Relaxed structures from a DFT study of Al on Si's site at the 30° Shockley partial in Si (Fd-3m)

They can include metastable forms and reference structures, such as a clean host or a free molecule. Learned potentials proposed many of the starting structures, and made any amorphous part.

The defect in the dipole's cell (AlSi575, charge +1), relaxed in r2SCAN:
576
Lattice="20.5541 -18.8822 0.9265 19.5229 18.8822 -0.7957 0 0 15.3992" pbc="T T T"
Si 11.991 9.027 -0.318
Si 27.567 9.823 -0.266
Si 16.498 5.888 -0.152
Si 25.383 6.67 -0.178
Si 25.361 9.02 -0.188
Si 14.23 9.809 -0.201
Si 14.255 12.178 -0.177
Si 16.55 3.53 -0.085
Si 23.229 3.528 -0.074
Si 23.173 5.882 -0.128
Si 18.724 6.666 -0.125
Si 18.704 9.024 -0.14
Si 20.928 9.805 -0.138
Si 20.937 12.163 -0.108
Si 23.156 12.949 -0.137
Si 16.497 12.952 -0.116
Si 23.194 15.306 -0.068
Si 21.02 2.74 -0.048
Si 16.561 15.314 -0.037
Si 18.801 16.105 -0.019
Si 12.378 -0.411 0.14
Si 18.915 -0.398 0.081
Si 14.55 0.388 0.068
Si 21.121 0.384 0.06
Si 25.768 -2.75 0.249
Si 12.421 -2.779 0.266
Si 28.097 -6.682 0.403
Si 10.287 -6.035 0.435
Si 10.282 -3.726 0.434
Al 30.344 -3.427 0.416
Si 30.324 -5.883 0.513
Si 8.047 -6.726 0.552
Si 5.877 -2.772 0.666
Si 5.953 -0.391 0.843
Si 32.663 -2.696 0.866
Si 3.788 0.411 0.939
Si 39.554 -0.409 1.068
Si 37.361 0.396 1.127
Si 4.065 2.765 1.165
Si 6.332 3.531 1.242
Si 32.861 -0.371 1.307
Si 6.378 5.895 1.32
Si 33.119 3.604 1.441
Si 33.136 5.944 1.486
Si 8.626 6.647 1.52
Si 28.703 6.715 1.61
Si 28.688 9.054 1.63
Si 10.882 9.827 1.593
Si 9.185 -0.624 1.713
Si 10.949 2.694 1.679
Si 30.912 2.861 1.657
Si 13.135 5.878 1.68
Si 26.506 5.896 1.735
Si 15.354 9.03 1.737
Si 24.252 9.799 1.746
Si 24.353 2.743 1.85
Si 13.173 3.515 1.762
Si 26.552 3.542 1.785
Si 19.841 5.881 1.809
Si 15.365 6.667 1.758
Si 22.059 6.662 1.798
Si 22.036 9.017 1.784
Si 17.586 9.808 1.782
Si 24.252 12.149 1.771
Si 17.605 12.17 1.812
Si 19.834 12.952 1.825
Si 24.483 0.387 1.935
Si 17.679 2.744 1.862
Si 19.897 3.524 1.866
Si 19.889 15.311 1.902
Si 22.113 16.108 1.878
Si 15.596 -0.4 2.042
Si 22.276 -0.401 1.976
Si 28.834 -0.384 1.951
Si 11.244 0.368 2.037
Si 17.802 0.39 2.003
Si 17.966 -16.117 2.104
Si 20.19 -15.32 2.081
Si 20.18 -3.534 2.113
Si 15.725 -2.755 2.129
Si 22.397 -2.755 2.117
Si 20.243 -12.961 2.157
Si 15.824 -12.159 2.21
Si 22.472 -12.179 2.171
Si 15.824 -9.809 2.234
Si 22.49 -9.817 2.201
Si 18.041 -9.027 2.197
Si 24.722 -9.039 2.245
Si 18.019 -6.672 2.182
Si 24.718 -6.675 2.223
Si 13.57 -5.906 2.244
Si 20.237 -5.891 2.172
Si 13.526 -3.552 2.192
Si 26.902 -3.519 2.23
Si 26.949 -5.888 2.296
Si 9.168 -2.883 2.325
Si 29.105 -2.697 2.344
Si 30.903 0.599 2.265
Si 29.203 -9.853 2.402
Si 11.389 -9.066 2.35
Si 11.375 -6.728 2.37
Si 31.45 -6.682 2.459
Si 6.941 -5.957 2.495
Si 6.96 -3.617 2.542
Si 33.695 -5.906 2.665
Si 7.256 0.367 2.694
Si 33.779 -3.538 2.752
Si 36.033 -2.779 2.837
Si 2.719 -0.406 2.856
Si 0.527 0.399 2.914
Si 36.3 -0.422 3.049
Si 34.14 0.4 3.151
Si 7.478 2.707 3.151
Si 34.208 2.773 3.323
Si 32.03 6.715 3.429
Si 9.747 3.433 3.537
Si 29.796 3.711 3.545
Si 9.753 5.823 3.478
Si 29.79 6.021 3.545
Si 11.995 9.017 3.539
Si 11.99 6.64 3.583
Si 27.582 9.809 3.583
Si 14.316 2.736 3.728
Si 27.651 2.777 3.717
Si 16.492 5.884 3.699
Si 23.182 5.882 3.72
Si 18.719 6.664 3.726
Si 25.394 6.673 3.668
Si 18.704 9.024 3.709
Si 25.367 9.024 3.661
Si 14.23 9.811 3.653
Si 20.928 9.806 3.712
Si 14.25 12.182 3.675
Si 20.943 12.166 3.739
Si 16.493 12.951 3.741
Si 23.165 12.951 3.711
Si 27.701 0.414 3.837
Si 21.027 2.741 3.799
Si 16.542 3.525 3.767
Si 23.237 3.526 3.773
Si 16.566 15.311 3.832
Si 23.216 15.31 3.777
Si 18.798 16.105 3.844
Si 18.956 -0.396 3.919
Si 25.532 -0.4 3.908
Si 14.438 0.385 3.949
Si 21.162 0.387 3.897
Si 21.278 -16.115 4.002
Si 23.518 -15.321 4.022
Si 19.056 -2.751 4.028
Si 12.224 -0.428 4.046
Si 16.889 -15.31 4.051
Si 16.923 -12.954 4.119
Si 23.579 -12.96 4.099
Si 19.141 -12.17 4.09
Si 19.149 -9.813 4.119
Si 21.372 -9.033 4.122
Si 21.354 -6.675 4.106
Si 16.904 -5.893 4.108
Si 23.579 -5.898 4.132
Si 16.848 -3.539 4.053
Si 23.515 -3.54 4.072
Si 12.413 -2.775 4.122
Si 25.731 -2.751 4.108
Si 25.82 -12.185 4.162
Si 12.509 -9.835 4.247
Si 25.847 -9.817 4.184
Si 14.715 -9.03 4.168
Si 14.693 -6.68 4.158
Si 28.098 -6.657 4.248
Si 28.087 -9.038 4.3
Si 10.244 -5.915 4.291
Si 30.337 -5.838 4.345
Si 10.223 -3.554 4.297
Si 30.34 -3.446 4.289
Si 8.044 -6.726 4.404
Si 5.918 -2.791 4.508
Si 6.133 -0.429 4.631
Si 32.632 -2.736 4.658
Si 3.925 0.393 4.743
Si 30.941 0.605 4.72
Si 32.994 -0.406 5.036
Si 39.498 -0.408 4.96
Si 37.304 0.397 5.031
Si 4.085 2.757 5.004
Si 6.347 3.522 5.075
Si 6.387 5.891 5.161
Si 33.135 3.613 5.263
Si 33.141 5.95 5.333
Si 30.935 2.858 5.376
Si 8.632 6.648 5.364
Si 10.877 9.842 5.431
Si 10.921 2.68 5.545
Si 13.127 5.864 5.536
Si 28.699 6.719 5.507
Si 28.688 9.057 5.504
Si 13.158 3.497 5.618
Si 26.542 3.552 5.641
Si 26.499 5.904 5.594
Si 15.36 6.659 5.61
Si 22.061 6.662 5.643
Si 15.354 9.023 5.586
Si 22.036 9.017 5.632
Si 17.587 9.802 5.633
Si 24.251 9.798 5.595
Si 24.248 12.147 5.624
Si 28.989 -0.363 5.685
Si 17.683 2.745 5.707
Si 24.346 2.745 5.708
Si 19.899 3.526 5.712
Si 19.843 5.882 5.655
Si 17.609 12.163 5.66
Si 19.839 12.95 5.673
Si 19.903 15.309 5.749
Si 22.127 16.108 5.721
Si 15.63 -0.401 5.845
Si 17.827 0.391 5.823
Si 24.447 0.389 5.829
Si 20.184 -15.318 5.939
Si 22.249 -0.401 5.854
Si 17.959 -16.116 5.965
Si 20.24 -12.959 6.01
Si 22.469 -12.173 6.024
Si 18.04 -9.026 6.049
Si 18.015 -6.672 6.037
Si 20.233 -5.892 6.025
Si 13.531 -3.556 6.04
Si 20.17 -3.536 5.969
Si 15.729 -2.756 5.97
Si 22.384 -2.756 5.976
Si 11.089 0.349 5.987
Si 15.828 -12.155 6.056
Si 15.825 -9.806 6.085
Si 22.491 -9.812 6.051
Si 24.725 -9.032 6.097
Si 24.72 -6.668 6.072
Si 13.576 -5.91 6.087
Si 26.955 -5.879 6.146
Si 26.921 -3.51 6.058
Si 29.162 -2.695 6.141
Si 11.389 -9.069 6.176
Si 11.378 -6.731 6.172
Si 29.203 -9.851 6.251
Si 31.444 -6.656 6.314
Si 6.935 -5.959 6.35
Si 9.143 -2.873 6.302
Si 6.943 -3.621 6.42
Si 33.69 -5.899 6.522
Si 33.73 -3.529 6.607
Si 7.091 0.397 6.646
Si 35.994 -2.768 6.679
Si 2.782 -0.405 6.655
Si 0.588 0.4 6.726
Si 36.156 -0.403 6.939
Si 9.141 -0.621 6.957
Si 7.449 2.726 7.02
Si 33.945 0.417 7.053
Si 34.16 2.78 7.175
Si 9.745 5.831 7.331
Si 32.031 6.716 7.278
Si 9.732 3.443 7.392
Si 29.855 3.543 7.381
Si 29.832 5.904 7.388
Si 11.984 6.649 7.43
Si 11.991 9.03 7.382
Si 27.567 9.824 7.433
Si 16.498 5.888 7.548
Si 25.38 6.676 7.521
Si 25.36 9.024 7.511
Si 14.23 9.81 7.499
Si 14.254 12.179 7.523
Si 27.856 0.416 7.626
Si 14.331 2.732 7.574
Si 27.663 2.764 7.554
Si 16.55 3.53 7.615
Si 23.226 3.529 7.624
Si 23.171 5.883 7.571
Si 18.724 6.665 7.575
Si 18.706 9.023 7.561
Si 20.929 9.804 7.562
Si 20.938 12.162 7.592
Si 23.157 12.948 7.563
Si 16.497 12.951 7.584
Si 23.2 15.306 7.632
Si 25.641 -0.397 7.726
Si 21.017 2.741 7.65
Si 16.559 15.313 7.663
Si 18.801 16.106 7.681
Si 21.293 -16.114 7.845
Si 12.378 -0.411 7.839
Si 18.912 -0.397 7.78
Si 14.551 0.386 7.768
Si 21.117 0.386 7.758
Si 16.862 -15.319 7.905
Si 23.531 -15.322 7.862
Si 23.585 -12.961 7.943
Si 19.133 -12.175 7.942
Si 16.835 -3.537 7.905
Si 23.533 -3.534 7.912
Si 19.041 -2.752 7.88
Si 25.761 -2.748 7.949
Si 16.912 -12.96 7.971
Si 25.827 -12.191 8.007
Si 19.149 -9.815 7.969
Si 25.849 -9.821 8.032
Si 14.708 -9.034 8.019
Si 21.373 -9.032 7.973
Si 14.682 -6.683 8.011
Si 21.358 -6.673 7.955
Si 16.893 -5.893 7.96
Si 23.585 -5.894 7.982
Si 12.421 -2.779 7.965
Si 12.494 -9.82 8.098
Si 28.087 -9.039 8.15
Si 28.091 -6.657 8.102
Si 10.288 -6.035 8.134
Si 10.282 -3.726 8.133
Si 30.329 -3.444 8.14
Si 30.327 -5.836 8.206
Si 8.047 -6.726 8.251
Si 5.881 -2.772 8.365
Si 32.6 -2.72 8.536
Si 5.955 -0.391 8.543
Si 3.79 0.413 8.639
Si 39.553 -0.408 8.769
Si 37.359 0.395 8.827
Si 4.067 2.766 8.864
Si 6.334 3.533 8.941
Si 32.823 -0.38 8.991
Si 6.379 5.897 9.02
Si 33.118 3.606 9.14
Si 33.136 5.945 9.186
Si 8.627 6.65 9.219
Si 28.702 6.717 9.309
Si 28.688 9.055 9.33
Si 10.876 9.841 9.282
Si 9.185 -0.624 9.413
Si 10.949 2.694 9.379
Si 30.908 2.871 9.353
Si 13.136 5.875 9.377
Si 26.503 5.901 9.431
Si 15.354 9.031 9.437
Si 24.252 9.799 9.447
Si 24.35 2.745 9.547
Si 13.174 3.513 9.46
Si 26.547 3.55 9.479
Si 19.841 5.881 9.509
Si 15.365 6.667 9.458
Si 22.059 6.662 9.498
Si 22.037 9.017 9.484
Si 17.587 9.808 9.481
Si 24.253 12.149 9.471
Si 17.604 12.169 9.512
Si 19.834 12.952 9.524
Si 28.832 -0.379 9.636
Si 24.477 0.389 9.631
Si 17.679 2.744 9.562
Si 19.897 3.524 9.567
Si 19.894 15.31 9.597
Si 22.117 16.107 9.576
Si 15.596 -0.401 9.742
Si 22.271 -0.4 9.672
Si 11.245 0.368 9.736
Si 17.801 0.39 9.704
Si 17.966 -16.117 9.804
Si 20.19 -15.32 9.781
Si 20.173 -3.535 9.809
Si 15.723 -2.755 9.83
Si 22.388 -2.755 9.812
Si 20.243 -12.961 9.857
Si 15.824 -12.159 9.91
Si 22.472 -12.178 9.871
Si 15.824 -9.808 9.934
Si 22.491 -9.817 9.9
Si 18.04 -9.027 9.896
Si 24.723 -9.039 9.946
Si 18.018 -6.673 9.882
Si 24.713 -6.675 9.923
Si 13.57 -5.906 9.944
Si 20.235 -5.891 9.872
Si 13.525 -3.552 9.893
Si 26.904 -3.525 9.915
Si 26.945 -5.889 10.003
Si 9.17 -2.883 10.025
Si 29.132 -2.707 9.991
Si 30.892 0.613 9.968
Si 29.202 -9.85 10.103
Si 11.388 -9.065 10.05
Si 11.374 -6.727 10.07
Si 31.446 -6.656 10.17
Si 6.941 -5.957 10.195
Si 6.962 -3.618 10.242
Si 33.696 -5.905 10.367
Si 7.257 0.368 10.393
Si 33.74 -3.539 10.453
Si 36.011 -2.777 10.521
Si 2.72 -0.406 10.555
Si 0.527 0.4 10.613
Si 36.289 -0.422 10.745
Si 34.12 0.377 10.847
Si 7.478 2.707 10.85
Si 34.2 2.759 11.018
Si 32.029 6.716 11.129
Si 9.747 3.433 11.235
Si 29.794 3.715 11.245
Si 9.753 5.824 11.176
Si 29.789 6.024 11.245
Si 11.995 9.018 11.227
Si 11.99 6.64 11.275
Si 27.582 9.809 11.283
Si 14.316 2.735 11.427
Si 27.648 2.781 11.402
Si 16.492 5.884 11.399
Si 23.183 5.881 11.419
Si 18.719 6.664 11.426
Si 25.394 6.673 11.369
Si 18.704 9.024 11.409
Si 25.368 9.024 11.361
Si 14.228 9.814 11.351
Si 20.928 9.806 11.411
Si 14.246 12.186 11.383
Si 20.943 12.165 11.439
Si 16.491 12.953 11.439
Si 23.165 12.951 11.411
Si 27.686 0.421 11.519
Si 21.028 2.741 11.499
Si 16.542 3.525 11.467
Si 23.237 3.525 11.473
Si 16.562 15.314 11.516
Si 23.216 15.31 11.476
Si 18.797 16.105 11.532
Si 18.957 -0.396 11.618
Si 25.521 -0.4 11.602
Si 14.438 0.385 11.649
Si 21.162 0.386 11.597
Si 21.278 -16.115 11.701
Si 16.882 -15.317 11.749
Si 23.519 -15.32 11.721
Si 19.057 -2.751 11.728
Si 12.224 -0.428 11.746
Si 16.92 -12.959 11.818
Si 23.579 -12.96 11.799
Si 19.138 -12.173 11.789
Si 19.148 -9.815 11.818
Si 21.371 -9.034 11.822
Si 21.354 -6.676 11.805
Si 16.905 -5.893 11.808
Si 23.579 -5.899 11.834
Si 16.849 -3.539 11.753
Si 23.513 -3.541 11.756
Si 12.414 -2.774 11.823
Si 25.727 -2.75 11.795
Si 25.82 -12.186 11.862
Si 12.509 -9.834 11.947
Si 25.847 -9.818 11.885
Si 14.715 -9.03 11.868
Si 14.694 -6.68 11.858
Si 28.087 -9.038 12.002
Si 28.095 -6.658 11.954
Si 10.244 -5.915 11.991
Si 10.223 -3.554 11.998
Si 30.326 -3.442 11.977
Si 8.044 -6.726 12.104
Si 30.332 -5.835 12.062
Si 5.919 -2.791 12.207
Si 6.134 -0.429 12.331
Si 32.62 -2.741 12.377
Si 3.925 0.392 12.442
Si 30.928 0.607 12.423
Si 32.98 -0.41 12.745
Si 39.496 -0.409 12.655
Si 37.3 0.395 12.728
Si 4.085 2.756 12.704
Si 6.347 3.52 12.775
Si 6.386 5.888 12.861
Si 33.133 3.611 12.959
Si 33.141 5.949 13.03
Si 30.933 2.86 13.077
Si 8.631 6.646 13.063
Si 10.882 9.83 13.121
Si 10.921 2.681 13.244
Si 13.126 5.867 13.233
Si 28.7 6.718 13.208
Si 28.688 9.056 13.204
Si 13.158 3.499 13.316
Si 26.546 3.545 13.339
Si 26.501 5.898 13.293
Si 15.359 6.66 13.308
Si 22.061 6.661 13.343
Si 15.352 9.024 13.285
Si 22.036 9.016 13.332
Si 17.586 9.804 13.331
Si 24.251 9.796 13.295
Si 24.248 12.146 13.325
Si 28.958 -0.349 13.357
Si 17.684 2.745 13.408
Si 24.348 2.743 13.407
Si 19.901 3.525 13.413
Si 19.844 5.882 13.355
Si 17.608 12.165 13.359
Si 19.837 12.95 13.371
Si 19.897 15.309 13.443
Si 22.123 16.108 13.418
Si 15.631 -0.401 13.546
Si 17.828 0.391 13.524
Si 24.448 0.388 13.531
Si 20.182 -15.319 13.637
Si 22.251 -0.402 13.554
Si 17.957 -16.117 13.662
Si 20.239 -12.96 13.709
Si 22.468 -12.174 13.723
Si 18.041 -9.026 13.748
Si 18.017 -6.672 13.736
Si 20.234 -5.892 13.725
Si 13.533 -3.556 13.741
Si 20.177 -3.536 13.666
Si 26.906 -3.503 13.737
Si 15.73 -2.756 13.67
Si 22.393 -2.757 13.672
Si 11.089 0.349 13.686
Si 15.828 -12.156 13.755
Si 15.825 -9.806 13.784
Si 22.491 -9.812 13.75
Si 24.723 -9.033 13.798
Si 24.724 -6.668 13.773
Si 13.576 -5.909 13.787
Si 29.114 -2.657 13.792
Si 11.389 -9.069 13.876
Si 11.378 -6.731 13.872
Si 26.957 -5.875 13.853
Si 29.203 -9.854 13.952
Si 31.443 -6.678 14.025
Si 6.934 -5.959 14.05
Si 9.142 -2.873 14.002
Si 6.942 -3.621 14.121
Si 33.683 -5.894 14.228
Si 33.748 -3.52 14.324
Si 7.09 0.397 14.346
Si 36.007 -2.769 14.366
Si 2.781 -0.405 14.353
Si 0.585 0.398 14.423
Si 36.157 -0.404 14.637
Si 9.141 -0.621 14.657
Si 7.448 2.725 14.72
Si 33.948 0.423 14.755
Si 34.163 2.783 14.872
Si 9.745 5.831 15.031
Si 32.032 6.714 14.977
Si 9.732 3.443 15.092
Si 29.856 3.539 15.085
Si 29.833 5.901 15.089
Si 11.984 6.648 15.129
Si 27.859 0.411 15.331
Si 14.33 2.735 15.273
Si 27.664 2.757 15.256
Si 25.643 -0.399 15.427
Si 21.29 -16.117 15.544
Si 16.863 -15.318 15.603
Si 23.527 -15.327 15.561
Si 23.581 -12.968 15.642
Si 19.134 -12.174 15.641
Si 16.84 -3.537 15.605
Si 23.54 -3.533 15.613
Si 19.049 -2.752 15.579
Si 16.913 -12.959 15.67
Si 25.82 -12.201 15.706
Si 19.15 -9.815 15.669
Si 25.841 -9.835 15.731
Si 14.709 -9.034 15.719
Si 21.374 -9.032 15.672
Si 14.683 -6.683 15.71
Si 21.361 -6.672 15.655
Si 16.895 -5.893 15.66
Si 23.588 -5.893 15.682
Si 12.495 -9.821 15.797
Si 28.072 -9.054 15.849
